Relaxed surfaces of Fe5Ti6In2 (I4/mmm)

Miller indices refer to the conventional cell with roughly a = 3.0 Å, c = 42.9 Å. A slab's termination, or an adsorbate's site, needn't be the most stable one. Unless it was free, the lattice is the bulk crystal's, which may come from another functional.

A (001) slab (5 Fe, 2 In and 6 Ti atoms, net moment 3.5 μB), relaxed in r2SCAN with the first 7 atoms held:
13
Lattice="2.9991 0 0 0 2.9991 0 0 0 34.5122" pbc="T T F"
Ti 1.5 1.5 11.789
In 0 0 13.947
Ti 1.5 1.5 16.135
Fe 0 0 17.533
Ti 1.5 1.5 19.077
Fe 0 0 20.555
Ti 1.5 1.5 22.032
Ti 0 0 7.447
Fe 1.5 1.5 8.856
Fe 0 0 10.198
Fe 0 0 23.572
Ti 1.5 1.5 24.983
In 0 0 27.13

A (107) slab (20 Fe, 8 In and 24 Ti atoms, net moment 14.5 μB), relaxed in r2SCAN:
52
Lattice="2.9991 0 0 -1.4995 24.349 0 0 0 25.4231" pbc="T T F"
Fe 1.5 12.697 7.481
Ti 0 10.708 8.002
Fe 0 3.108 8.103
Ti 0 17.245 8.066
In 1.5 8.008 8.182
In 1.5 22.518 8.447
Ti 1.5 0.894 8.647
Fe 1.5 15.336 8.698
Ti 0 5.491 8.889
Ti 0 19.891 8.988
Ti 0 13.353 9.425
Fe 1.5 3.629 9.895
Fe 1.5 11.284 10.036
Fe 1.5 18.084 9.989
Fe 0 1.691 10.516
Ti 0 9.363 10.663
Ti 0 16.044 10.751
Ti 0 23.84 10.976
In 1.5 6.742 11.124
In 1.5 21.195 11.217
Fe 1.5 14.03 11.399
Ti 0 4.255 11.933
Ti 0 18.71 11.998
Ti 0 12.01 12.052
Fe 1.5 2.133 12.411
Fe 1.5 9.916 12.689
Fe 1.5 16.803 12.734
Fe 0 0.237 13.012
Ti 0 8.009 13.425
Ti 0 14.709 13.371
Ti 0 22.464 13.491
Fe 1.5 12.689 14.024
In 1.5 5.524 14.206
In 1.5 19.977 14.299
Ti 0 2.879 14.447
Ti 0 10.675 14.673
Ti 0 17.356 14.76
Fe 1.5 0.679 14.907
Fe 1.5 8.635 15.435
Fe 1.5 15.434 15.388
Fe 1.5 23.089 15.528
Ti 0 13.366 15.998
Ti 0 6.828 16.435
Ti 0 21.228 16.534
Fe 1.5 11.382 16.725
Ti 0 1.475 16.776
In 1.5 4.201 16.976
In 1.5 18.711 17.241
Fe 0 23.611 17.32
Ti 0 9.474 17.357
Ti 0 16.011 17.421
Fe 1.5 14.022 17.942

A (001) slab (5 Fe, 2 In and 6 Ti atoms, net moment 3.6 μB), relaxed in r2SCAN with the first 7 atoms held:
13
Lattice="2.9991 0 0 0 2.9991 0 0 0 34.4823" pbc="T T F"
Fe 1.5 1.5 11.77
Ti 0 0 13.247
Fe 1.5 1.5 14.791
Ti 0 0 16.19
In 1.5 1.5 18.377
Ti 0 0 20.535
Fe 1.5 1.5 22.098
Ti 0 0 7.424
Fe 1.5 1.5 8.733
Ti 0 0 10.318
Fe 0 0 23.418
Ti 1.5 1.5 24.962
In 0 0 27.08

A (109) slab (25 Fe, 10 In and 30 Ti atoms, net moment 19.2 μB), relaxed in r2SCAN with the first 24 atoms held:
65
Lattice="2.9991 0 0 -1.4995 25.7843 0 0 0 27.1824" pbc="T T F"
Ti 0 18.094 11.425
Fe 0 1.004 11.487
In 1.5 15.445 11.558
Ti 0 12.821 11.706
Ti 0 24.689 11.957
Fe 1.5 10.705 12.166
Fe 1.5 22.645 12.461
Fe 0 8.8 12.756
Ti 0 20.601 12.965
Ti 1.5 6.684 13.216
In 0 4.061 13.364
Fe 1.5 18.501 13.435
Ti 1.5 1.411 13.497
Ti 0 16.524 13.981
Fe 1.5 25.219 14.042
In 1.5 13.875 14.113
Ti 0 11.251 14.261
Ti 0 23.119 14.512
Fe 1.5 9.135 14.721
Fe 1.5 21.075 15.016
Fe 0 7.231 15.311
Ti 0 19.031 15.521
Ti 1.5 5.114 15.771
In 0 2.491 15.919
Fe 0 0.125 7.478
In 0 7.114 7.941
Fe 0 11.988 7.889
Ti 0 23.709 7.879
Ti 1.5 4.474 8.301
Ti 1.5 9.729 8.284
Fe 1.5 21.634 8.417
In 1.5 16.946 8.771
Ti 0 19.647 8.801
Fe 0 2.692 9.037
Ti 0 14.337 9.18
Ti 1.5 0.521 9.435
Fe 1.5 12.293 9.691
Fe 1.5 24.205 9.87
Fe 0 10.347 10.246
Ti 0 22.14 10.439
Ti 1.5 8.219 10.609
In 0 5.629 10.671
Ti 1.5 3.036 10.944
Fe 1.5 20.042 10.883
Fe 1.5 16.999 16.027
Ti 0 25.617 16.131
Ti 0 14.94 16.457
Fe 1.5 23.679 16.596
In 1.5 12.347 16.798
Ti 0 9.742 16.853
Ti 0 21.582 17.002
Fe 1.5 7.603 17.225
Fe 1.5 19.507 17.619
Fe 0 5.656 17.786
Ti 0 17.391 18.103
Ti 1.5 3.61 18.295
Fe 1.5 15.192 18.311
In 0 1.013 18.738
Ti 0 24.082 18.681
Fe 1.5 22.08 19.026
Ti 0 8.23 19.184
Ti 0 13.478 19.152
In 1.5 10.838 19.526
Ti 0 20.118 19.475
Fe 1.5 5.972 19.584

A (1 0 13) slab (25 Fe, 10 In and 30 Ti atoms, net moment 17.8 μB), relaxed in r2SCAN with the first 15 atoms held:
65
Lattice="2.9991 0 0 -1.4995 29.3719 0 0 0 24.5365" pbc="T T F"
Ti 0 5.166 10.457
Ti 0 15.759 11.837
Fe 1.5 13.717 12.03
Ti 0 11.568 12.127
Fe 0 25.142 12.144
Ti 1.5 27.306 12.059
In 1.5 18.391 12.167
Fe 1.5 9.467 12.268
In 1.5 0.544 12.369
Ti 0 7.367 12.409
Fe 1.5 23.164 12.393
Fe 1.5 5.217 12.506
Ti 0 21 12.478
Ti 0 3.175 12.7
Ti 0 13.768 14.08
Ti 0 19.656 7.281
In 1.5 22.318 7.354
In 1.5 4.459 7.622
Ti 0 1.762 7.679
Ti 0 15.574 7.659
Fe 1.5 13.465 7.817
Fe 1.5 17.799 7.791
Fe 0 28.938 7.754
Ti 0 11.316 7.885
Fe 1.5 9.166 8.093
Ti 0 24.873 8.075
Fe 1.5 27.023 8.119
Ti 0 7.134 8.152
Ti 0 17.775 9.659
Fe 1.5 15.663 9.769
In 1.5 20.398 9.795
Ti 1.5 29.359 9.751
Ti 0 13.542 9.906
Fe 1.5 11.434 9.986
Fe 0 27.124 10.014
In 1.5 2.597 10.098
Ti 0 9.332 10.176
Ti 0 22.989 10.159
Fe 1.5 25.119 10.181
Fe 1.5 7.184 10.271
Fe 1.5 11.75 14.266
Ti 0 9.602 14.36
In 1.5 16.337 14.439
Fe 0 23.187 14.356
Ti 1.5 25.317 14.377
Fe 1.5 21.182 14.523
Ti 0 5.392 14.631
Fe 1.5 7.5 14.551
In 0 27.908 14.741
Fe 1.5 3.271 14.767
Ti 0 18.947 14.785
Ti 0 1.159 14.877
Fe 1.5 9.768 16.444
Ti 0 11.8 16.384
Fe 0 21.284 16.418
Ti 1.5 23.433 16.461
Fe 1.5 1.135 16.745
Fe 1.5 5.469 16.72
Ti 0 7.618 16.651
Fe 1.5 19.368 16.782
Ti 0 3.36 16.878
In 1.5 14.475 16.915
Ti 0 17.172 16.857
In 0 25.988 17.183
Ti 1.5 28.65 17.255

A (1 0 11) slab (25 Fe, 10 In and 30 Ti atoms, net moment 18.4 μB), relaxed in r2SCAN with the first 23 atoms held:
65
Lattice="2.9991 0 0 -1.4995 27.4732 0 0 0 26.3798" pbc="T T F"
Ti 1.5 2.634 11.203
Fe 0 10.06 11.153
In 0 5.284 11.317
Ti 1.5 7.91 11.414
Fe 0 0.615 11.562
Ti 0 25.954 11.835
Fe 1.5 23.872 12.147
Ti 0 21.79 12.459
Fe 1.5 19.655 12.731
Ti 0 12.36 12.88
In 1.5 14.986 12.976
Fe 1.5 10.211 13.141
Ti 0 17.636 13.091
Ti 1.5 0.833 13.601
Fe 0 8.259 13.551
In 0 3.483 13.716
Ti 1.5 6.11 13.812
Fe 1.5 26.288 13.961
Ti 0 24.153 14.233
Fe 1.5 22.071 14.545
Ti 0 19.989 14.857
Fe 1.5 17.855 15.13
Ti 0 10.56 15.278
Fe 0 0.113 7.476
Ti 0 25.356 7.668
In 1.5 18.517 7.862
Fe 1.5 23.246 8.008
Ti 0 15.877 8.199
Ti 0 21.232 8.193
Fe 1.5 13.692 8.466
In 0 7.044 8.685
Ti 1.5 4.423 8.821
Fe 0 11.81 8.973
Ti 1.5 9.659 9.114
Fe 0 2.509 9.239
Ti 1.5 0.305 9.461
Fe 1.5 25.662 9.708
Ti 0 23.572 10.078
Fe 1.5 21.474 10.33
Ti 0 14.268 10.409
In 1.5 16.916 10.543
Ti 0 19.526 10.575
Fe 1.5 12.048 10.854
Ti 0 15.764 15.414
Fe 1.5 8.424 15.505
In 1.5 13.159 15.501
Fe 0 6.435 15.837
In 0 1.556 16.148
Ti 0 26.423 16.122
Ti 1.5 4.208 16.275
Fe 1.5 24.473 16.36
Ti 0 22.37 16.573
Fe 1.5 20.235 16.978
Ti 0 18.081 17.247
Fe 1.5 15.874 17.279
Ti 0 8.814 17.561
Fe 1.5 6.666 17.711
Ti 0 14.069 17.947
In 1.5 11.41 18.056
Fe 0 4.778 18.214
Ti 1.5 2.593 18.489
Ti 0 24.699 18.483
Fe 1.5 22.663 18.638
In 1.5 27.419 18.823
Ti 0 20.661 18.889

A (1 0 15) slab (25 Fe, 10 In and 30 Ti atoms, net moment 17.7 μB), relaxed in r2SCAN with the first 26 atoms held:
65
Lattice="2.9991 0 0 -1.4995 31.4425 0 0 0 24.7078" pbc="T T F"
Ti 1.5 7.198 10.543
Fe 1.5 11.353 10.505
Fe 0 9.362 10.613
Ti 0 13.517 10.575
In 1.5 16.098 11.071
Fe 1.5 20.75 11.541
Ti 0 18.7 11.588
Ti 0 22.901 11.598
Fe 1.5 25.006 11.607
Ti 0 27.111 11.616
Ti 0 31.313 11.625
Fe 1.5 29.263 11.672
In 0 2.472 12.143
Ti 1.5 5.052 12.639
Fe 1.5 9.208 12.601
Fe 0 7.217 12.708
Ti 0 11.372 12.671
In 1.5 13.953 13.167
Fe 1.5 18.604 13.637
Ti 0 16.554 13.684
Ti 0 20.755 13.693
Fe 1.5 22.861 13.702
Ti 0 24.966 13.712
Ti 0 29.167 13.721
Fe 1.5 27.117 13.768
In 0 0.326 14.238
Ti 1.5 4.089 7.358
Ti 0 23.059 7.431
Ti 0 27.18 7.381
Ti 0 31.439 7.446
Fe 1.5 25.023 7.453
Fe 1.5 29.33 7.455
Fe 0 2.208 7.741
In 0 6.743 7.664
Ti 1.5 9.226 8.549
Ti 0 15.61 8.536
Fe 0 11.514 8.641
Fe 1.5 13.555 8.639
In 1.5 18.247 8.702
Ti 0 20.826 9.471
Fe 1.5 22.871 9.453
Ti 0 25.044 9.542
Fe 1.5 27.147 9.479
Ti 0 29.25 9.545
Ti 1.5 2.047 9.602
Fe 1.5 31.378 9.563
In 0 4.645 9.918
Ti 1.5 2.847 14.702
Fe 0 5.029 14.685
Ti 0 9.297 14.657
Fe 1.5 7.055 14.756
In 1.5 11.804 15.486
Fe 1.5 16.333 15.539
Ti 0 14.402 15.774
Ti 0 18.582 15.783
Fe 1.5 20.672 15.767
Ti 0 22.829 15.833
Fe 1.5 24.962 15.792
Ti 0 26.988 15.885
Fe 0 2.713 16.611
Fe 1.5 4.73 16.626
In 1.5 29.566 16.55
Ti 1.5 0.717 16.79
Ti 0 6.699 16.91
In 1.5 9.151 17.187

A (1 0 15) slab (25 Fe, 10 In and 30 Ti atoms, net moment 17.4 μB), relaxed in r2SCAN with the first 26 atoms held:
65
Lattice="2.9991 0 0 -1.4995 31.4425 0 0 0 24.7198" pbc="T T F"
Ti 0 1.446 10.538
Fe 1.5 3.551 10.547
Ti 1.5 28.688 10.529
Fe 0 30.738 10.482
Ti 0 5.657 10.556
Fe 1.5 7.808 10.613
Ti 0 9.858 10.566
In 1.5 12.459 11.083
Fe 0 19.195 11.541
Ti 0 15.04 11.579
Fe 1.5 17.204 11.649
Ti 1.5 21.36 11.611
In 0 23.941 12.107
Fe 1.5 1.406 12.643
Ti 1.5 26.542 12.624
Fe 0 28.592 12.577
Ti 1.5 30.743 12.634
Ti 0 3.511 12.652
Fe 1.5 5.662 12.708
Ti 0 7.712 12.661
In 1.5 10.314 13.179
Fe 0 17.05 13.637
Ti 0 12.895 13.675
Fe 1.5 15.059 13.744
Ti 1.5 19.214 13.707
In 0 21.795 14.203
Fe 0 23.294 7.439
Ti 1.5 25.505 7.514
Ti 0 19.307 7.603
Fe 1.5 21.357 7.663
In 0 28.193 7.651
Ti 0 3.577 8.421
Ti 1.5 30.826 8.375
Fe 1.5 1.429 8.452
Fe 1.5 5.73 8.485
Ti 0 7.824 8.47
Ti 0 11.991 8.469
Fe 1.5 10.065 8.707
In 1.5 14.603 8.719
Ti 0 17.074 9.542
Ti 1.5 23.597 9.453
Fe 1.5 19.285 9.586
Fe 0 21.336 9.581
In 0 26.166 9.989
Ti 1.5 24.379 14.642
Ti 0 1.365 14.721
Fe 0 26.478 14.685
Ti 1.5 28.596 14.702
Ti 0 5.656 14.756
Fe 0 30.692 14.768
Fe 1.5 3.544 14.887
In 1.5 8.256 15.544
Fe 0 15.017 15.622
Ti 0 10.921 15.656
Ti 1.5 17.179 15.743
Fe 1.5 13.07 15.763
In 0 19.684 16.537
Fe 0 24.2 16.499
Fe 1.5 1.26 16.789
Ti 1.5 22.296 16.803
Ti 1.5 26.406 16.805
Fe 0 28.498 16.788
Ti 1.5 30.626 16.886
Ti 0 3.169 17.038
In 1.5 5.649 17.3

A (1 0 15) slab (25 Fe, 10 In and 30 Ti atoms, net moment 18.5 μB), relaxed in r2SCAN with the first 19 atoms held:
65
Lattice="2.9991 0 0 -1.4995 31.4425 0 0 0 25.21" pbc="T T F"
In 1.5 14.605 11.045
Ti 0 17.186 11.541
Fe 0 21.341 11.503
Fe 1.5 19.35 11.611
Ti 1.5 23.505 11.573
In 0 26.086 12.069
Fe 0 30.738 12.539
Ti 0 1.446 12.596
Fe 1.5 3.551 12.605
Ti 0 5.657 12.614
Ti 0 9.858 12.623
Ti 1.5 28.688 12.587
Fe 1.5 7.808 12.671
In 1.5 12.459 13.141
Ti 0 15.04 13.637
Fe 0 19.195 13.599
Fe 1.5 17.204 13.707
Ti 1.5 21.36 13.669
In 0 23.941 14.165
Ti 0 21.369 7.593
Fe 1.5 23.613 7.689
In 0 30.764 7.939
Ti 0 1.803 8.192
Ti 0 5.778 8.365
Ti 0 9.988 8.43
Ti 0 14.119 8.445
Fe 1.5 3.705 8.458
Fe 1.5 7.905 8.459
Fe 1.5 12.211 8.739
In 1.5 16.739 8.671
Ti 0 19.212 9.484
Fe 1.5 21.434 9.548
Fe 0 23.477 9.511
Ti 1.5 25.597 9.469
In 0 28.204 9.73
Fe 1.5 1.424 10.357
Ti 0 3.595 10.525
Fe 1.5 5.711 10.485
Ti 0 7.805 10.547
Ti 1.5 30.771 10.483
Fe 1.5 9.919 10.55
Ti 0 12.006 10.593
Ti 1.5 26.539 14.617
Fe 1.5 1.392 14.725
Ti 0 3.508 14.685
Ti 0 7.774 14.727
Fe 0 28.627 14.66
Ti 1.5 30.74 14.663
Fe 1.5 5.679 14.853
In 1.5 10.341 15.48
Ti 0 12.948 15.741
Fe 1.5 15.068 15.699
Fe 0 17.112 15.662
Ti 1.5 19.333 15.726
In 0 21.807 16.539
Fe 0 26.335 16.471
Ti 0 1.325 16.845
Fe 1.5 3.398 16.752
Ti 1.5 24.427 16.765
Ti 1.5 28.557 16.78
Fe 0 30.641 16.751
Ti 0 5.3 17.018
In 1.5 7.781 17.271
Fe 0 14.932 17.521
Ti 1.5 17.177 17.617

A (1 0 11) slab (25 Fe, 10 In and 30 Ti atoms, net moment 18.2 μB), relaxed in r2SCAN with the first 23 atoms held:
65
Lattice="2.9991 0 0 -1.4995 27.4732 0 0 0 26.4193" pbc="T T F"
Ti 0 8.633 11.004
Fe 1.5 1.207 11.054
Ti 0 19.303 11.515
Fe 1.5 26.729 11.465
In 1.5 21.953 11.629
Ti 0 24.579 11.726
Fe 1.5 17.285 11.874
Ti 0 15.15 12.147
Fe 1.5 13.068 12.459
Ti 0 10.986 12.771
Fe 1.5 8.851 13.043
Ti 0 1.556 13.192
In 1.5 4.182 13.288
Ti 0 6.832 13.403
Fe 0 26.88 13.453
Ti 0 17.503 13.913
Fe 1.5 24.928 13.863
In 1.5 20.153 14.028
Ti 0 22.779 14.124
Fe 1.5 15.484 14.273
Ti 0 13.349 14.545
Fe 1.5 11.267 14.857
Ti 0 9.185 15.169
Ti 0 18.554 7.443
Fe 1.5 16.611 7.723
Ti 0 14.499 7.945
In 1.5 7.692 8.238
Fe 1.5 12.397 8.334
Ti 0 5.015 8.506
Ti 0 10.396 8.536
Fe 1.5 2.851 8.727
In 1.5 23.634 8.983
Fe 0 0.947 9.188
Ti 0 21.008 9.199
Fe 1.5 18.989 9.421
Ti 0 26.263 9.418
Ti 0 16.881 9.806
Fe 1.5 14.812 10.029
Ti 0 12.747 10.394
Fe 1.5 10.614 10.644
Ti 0 3.398 10.715
In 1.5 6.034 10.858
Fe 1.5 7.119 15.504
Ti 0 5.03 15.724
Ti 1.5 27.257 15.653
In 1.5 2.398 15.813
Fe 0 25.113 15.813
Fe 1.5 23.121 16.152
Ti 0 15.641 16.433
In 1.5 18.244 16.458
Ti 0 20.897 16.59
Fe 1.5 13.649 16.675
Ti 0 11.537 16.929
Fe 1.5 9.424 17.367
Fe 1.5 5.1 17.588
Ti 0 7.296 17.622
Ti 1.5 25.533 17.875
Fe 0 23.365 18.02
Ti 0 3.318 18.269
In 1.5 0.661 18.396
Fe 1.5 21.477 18.528
Ti 0 13.95 18.71
Ti 0 19.283 18.803
Fe 1.5 11.647 18.921
In 1.5 16.636 19.143

A (1 0 11) slab (25 Fe, 10 In and 30 Ti atoms, net moment 18.9 μB), relaxed in r2SCAN with the first 25 atoms held:
65
Lattice="2.9991 0 0 -1.4995 27.4732 0 0 0 26.2817" pbc="T T F"
Ti 0 18.189 11.054
Fe 1.5 16.054 11.327
Ti 0 8.759 11.475
In 1.5 11.385 11.572
Fe 1.5 6.609 11.737
Ti 0 14.035 11.686
Fe 0 4.658 12.147
Ti 0 24.705 12.197
In 1.5 27.355 12.311
Ti 1.5 2.508 12.408
Fe 1.5 22.687 12.556
Ti 0 20.552 12.829
Fe 1.5 18.47 13.141
Ti 0 16.388 13.453
Fe 1.5 14.253 13.725
Ti 0 6.958 13.874
In 1.5 9.584 13.97
Fe 1.5 4.809 14.135
Ti 0 12.234 14.085
Fe 0 2.857 14.545
Ti 0 22.905 14.595
In 1.5 25.555 14.71
Ti 1.5 0.708 14.806
Fe 1.5 20.886 14.955
Ti 0 18.751 15.227
In 0 3.399 7.202
Ti 1.5 0.731 7.33
Fe 0 8.26 7.596
Ti 1.5 5.972 7.787
Ti 0 24.182 8.035
Fe 1.5 26.408 8.001
Fe 1.5 22.1 8.374
Ti 0 19.971 8.605
In 1.5 13.139 8.943
Fe 1.5 17.853 8.995
Ti 0 10.491 9.101
Ti 0 15.835 9.221
Fe 1.5 8.405 9.416
In 0 1.657 9.779
Fe 0 6.416 9.795
Ti 0 26.519 9.868
Ti 1.5 4.255 9.965
Fe 1.5 24.437 10.14
Ti 0 22.342 10.45
Fe 1.5 20.258 10.7
Fe 1.5 16.681 15.581
Ti 0 14.598 15.832
Fe 1.5 12.503 16.142
Ti 0 5.211 16.317
Ti 0 10.42 16.414
Fe 1.5 3.051 16.487
In 1.5 7.809 16.503
Fe 0 1.062 16.866
Ti 0 21.105 17.06
Ti 0 26.449 17.181
Fe 1.5 19.087 17.287
In 1.5 23.801 17.338
Ti 0 16.968 17.676
Fe 1.5 14.84 17.908
Ti 0 12.758 18.247
Fe 1.5 10.532 18.28
Ti 0 3.495 18.495
Fe 1.5 1.206 18.686
Ti 0 8.736 18.952
In 1.5 6.067 19.079

A (105) slab (20 Fe, 8 In and 24 Ti atoms, net moment 15.6 μB), relaxed in r2SCAN:
52
Lattice="2.9991 0 0 -1.4995 23.2144 0 0 0 26.0679" pbc="T T F"
Ti 1.5 5.917 7.747
In 0 3.254 7.822
Fe 1.5 16.609 7.906
Ti 0 21.142 7.948
Fe 1.5 8.66 8.591
Ti 0 14.689 8.624
Ti 1.5 0.732 8.727
Fe 1.5 19.349 8.802
In 1.5 12.049 9.078
Fe 0 6.96 9.437
Fe 1.5 22.172 9.735
Ti 0 17.468 9.764
Ti 1.5 4.899 10.179
Ti 0 9.752 10.228
Fe 1.5 15.492 10.601
In 0 2.349 10.766
Ti 0 20.285 10.773
Fe 1.5 7.712 11.255
Ti 0 13.675 11.443
Fe 1.5 18.372 11.65
Ti 0 23.086 11.61
Fe 0 5.913 12.125
In 1.5 11.214 12.32
Ti 0 16.462 12.536
Fe 1.5 21.304 12.661
Ti 1.5 3.888 12.929
Ti 0 8.671 13.138
Fe 1.5 14.47 13.407
Ti 0 19.312 13.532
In 0 1.345 13.747
Fe 1.5 6.646 13.943
Fe 1.5 17.402 14.418
Ti 0 12.688 14.458
Ti 0 22.099 14.624
Fe 0 4.848 14.813
In 1.5 10.211 15.302
Ti 0 15.489 15.295
Fe 1.5 20.282 15.467
Ti 1.5 2.807 15.84
Ti 0 7.661 15.889
Fe 1.5 13.602 16.333
Ti 0 18.306 16.304
Fe 1.5 5.599 16.631
In 0 0.51 16.99
Ti 0 11.827 17.341
Fe 1.5 16.425 17.266
Ti 0 21.085 17.444
Fe 0 3.899 17.477
Ti 0 14.632 18.12
In 1.5 9.306 18.246
Fe 1.5 19.164 18.161
Ti 0 6.643 18.321

A (103) slab (20 Fe, 8 In and 24 Ti atoms, net moment 16.7 μB), relaxed in r2SCAN with the first 21 atoms held:
52
Lattice="2.9991 0 0 -1.4995 22.4261 0 0 0 26.1632" pbc="T T F"
Fe 0 2.358 10.894
Ti 0 17.194 10.871
Fe 1.5 11.105 11.154
Ti 0 20.076 11.461
In 0 5.872 11.614
In 1.5 14.749 11.901
Ti 1.5 0.545 12.054
Fe 0 9.516 12.36
Ti 1.5 3.428 12.644
Fe 1.5 18.263 12.62
Ti 0 12.334 12.937
Fe 1.5 21.223 13.226
Ti 1.5 7.685 13.516
Fe 0 1.757 13.832
Ti 0 16.592 13.809
Fe 1.5 10.503 14.093
Ti 0 19.474 14.399
In 0 5.27 14.552
In 1.5 14.148 14.839
Ti 0 22.37 14.992
Fe 0 8.915 15.298
Fe 0 0.274 7.408
Ti 1.5 8.92 7.911
Fe 0 3.104 8.017
Ti 0 17.722 8.229
In 0 6.35 8.291
Fe 1.5 11.722 8.452
Ti 0 20.754 8.524
In 1.5 15.168 8.657
Ti 1.5 1.238 9.152
Fe 0 10.12 9.479
Ti 1.5 4.153 9.642
Fe 1.5 18.979 9.693
Ti 0 12.999 9.975
Fe 1.5 21.833 10.255
Ti 1.5 8.223 10.509
Fe 1.5 17.688 15.566
Ti 1.5 2.889 15.67
Ti 0 11.785 15.926
Fe 1.5 20.612 16.229
Ti 1.5 7.004 16.484
Fe 0 1.054 16.769
Ti 0 15.889 16.752
Fe 1.5 9.884 16.977
Ti 0 18.79 17.309
Ti 0 21.789 17.801
In 0 4.873 17.857
Fe 0 8.277 18.003
In 1.5 13.679 18.085
Ti 1.5 2.326 18.306
Fe 1.5 16.871 18.388
Ti 0 11.115 18.518

A (101) slab (20 Fe, 8 In and 24 Ti atoms, net moment 14.9 μB), relaxed in r2SCAN:
52
Lattice="2.9991 0 0 -1.4995 22.0213 0 0 0 26.4673" pbc="T T F"
Ti 1.5 1.024 7.423
Ti 1.5 4.002 7.622
Ti 1.5 8.974 8.09
In 1.5 15.198 8.245
Fe 1.5 11.767 8.364
Fe 1.5 18.709 8.645
In 0 6.422 8.725
Fe 1.5 21.596 8.761
Fe 0 2.47 8.851
Fe 0 10.297 9.569
Ti 0 13.148 9.754
Ti 0 17.179 9.875
Ti 0 20.103 10.23
Ti 1.5 4.067 10.293
Ti 1.5 1.07 10.378
Ti 1.5 8.456 10.692
Fe 1.5 11.434 11.193
In 1.5 15.087 11.444
Fe 1.5 18.47 11.625
Fe 0 2.594 11.837
Fe 1.5 21.541 11.764
In 0 6.135 11.884
Fe 0 9.907 12.422
Ti 0 12.848 12.832
Ti 0 17.063 13.096
Ti 0 20.005 13.168
Ti 1.5 0.996 13.299
Ti 1.5 3.937 13.371
Ti 1.5 8.152 13.635
Fe 1.5 11.093 14.045
In 1.5 14.865 14.584
Fe 1.5 18.406 14.63
Fe 1.5 21.481 14.703
Fe 0 2.53 14.843
In 0 5.914 15.023
Fe 0 9.566 15.274
Ti 0 12.544 15.776
Ti 0 19.93 16.089
Ti 1.5 0.897 16.237
Ti 0 16.933 16.174
Ti 1.5 3.821 16.593
Ti 1.5 7.852 16.713
Fe 1.5 10.704 16.898
Fe 1.5 18.53 17.616
In 1.5 14.578 17.742
Fe 1.5 21.426 17.706
Fe 0 2.291 17.822
Fe 0 9.233 18.104
In 0 5.803 18.223
Ti 0 12.026 18.378
Ti 0 16.998 18.846
Ti 0 19.976 19.044

A (109) slab (25 Fe, 10 In and 30 Ti atoms, net moment 18.4 μB), relaxed in r2SCAN:
65
Lattice="2.9991 0 0 -1.4995 25.7843 0 0 0 26.9931" pbc="T T F"
In 1.5 16.926 7.126
Fe 0 2.533 7.409
Ti 0 14.321 7.606
Ti 0 19.522 7.55
Ti 1.5 0.468 7.914
Fe 1.5 12.612 8.53
Fe 1.5 24.293 8.486
In 0 5.746 8.817
Ti 0 22.241 8.914
Fe 0 10.66 9.023
Ti 1.5 3.156 9.21
Ti 1.5 8.393 9.303
Fe 1.5 20.191 9.397
Ti 0 18.122 9.78
Fe 0 1.069 9.926
In 1.5 15.519 9.882
Ti 0 13.001 10.378
Ti 0 24.752 10.524
Fe 1.5 10.894 10.927
Fe 1.5 22.69 10.966
Fe 0 8.933 11.324
Ti 1.5 6.76 11.494
Ti 0 20.61 11.466
In 0 4.155 11.57
Ti 1.5 1.544 11.889
Fe 1.5 18.462 11.874
Ti 0 16.469 12.36
Fe 1.5 25.336 12.597
In 1.5 13.877 12.748
Ti 0 11.258 13.019
Ti 0 23.172 13.039
Fe 1.5 9.143 13.315
Fe 1.5 21.075 13.497
Fe 0 7.222 13.679
Ti 1.5 5.107 13.974
Ti 0 18.978 13.954
In 0 2.489 14.245
Fe 1.5 16.814 14.396
Ti 0 25.681 14.633
Ti 0 14.822 15.104
Fe 1.5 23.688 15.119
In 1.5 12.211 15.423
Ti 0 9.606 15.499
Ti 0 21.54 15.527
Fe 1.5 7.433 15.669
Fe 1.5 19.46 16.027
Fe 0 5.472 16.066
Ti 0 17.398 16.469
Ti 1.5 3.364 16.615
In 0 0.846 17.112
Fe 1.5 15.296 17.067
Ti 0 24.028 17.213
Fe 1.5 21.959 17.596
Ti 0 7.972 17.69
Ti 0 13.21 17.783
Fe 1.5 5.706 17.97
Ti 0 19.909 18.079
In 1.5 10.62 18.176
Fe 0 3.753 18.463
Fe 1.5 17.857 18.507
Ti 0 15.897 19.079
Ti 1.5 2.045 19.387
Ti 0 22.628 19.443
Fe 1.5 13.833 19.585
In 1.5 25.224 19.867
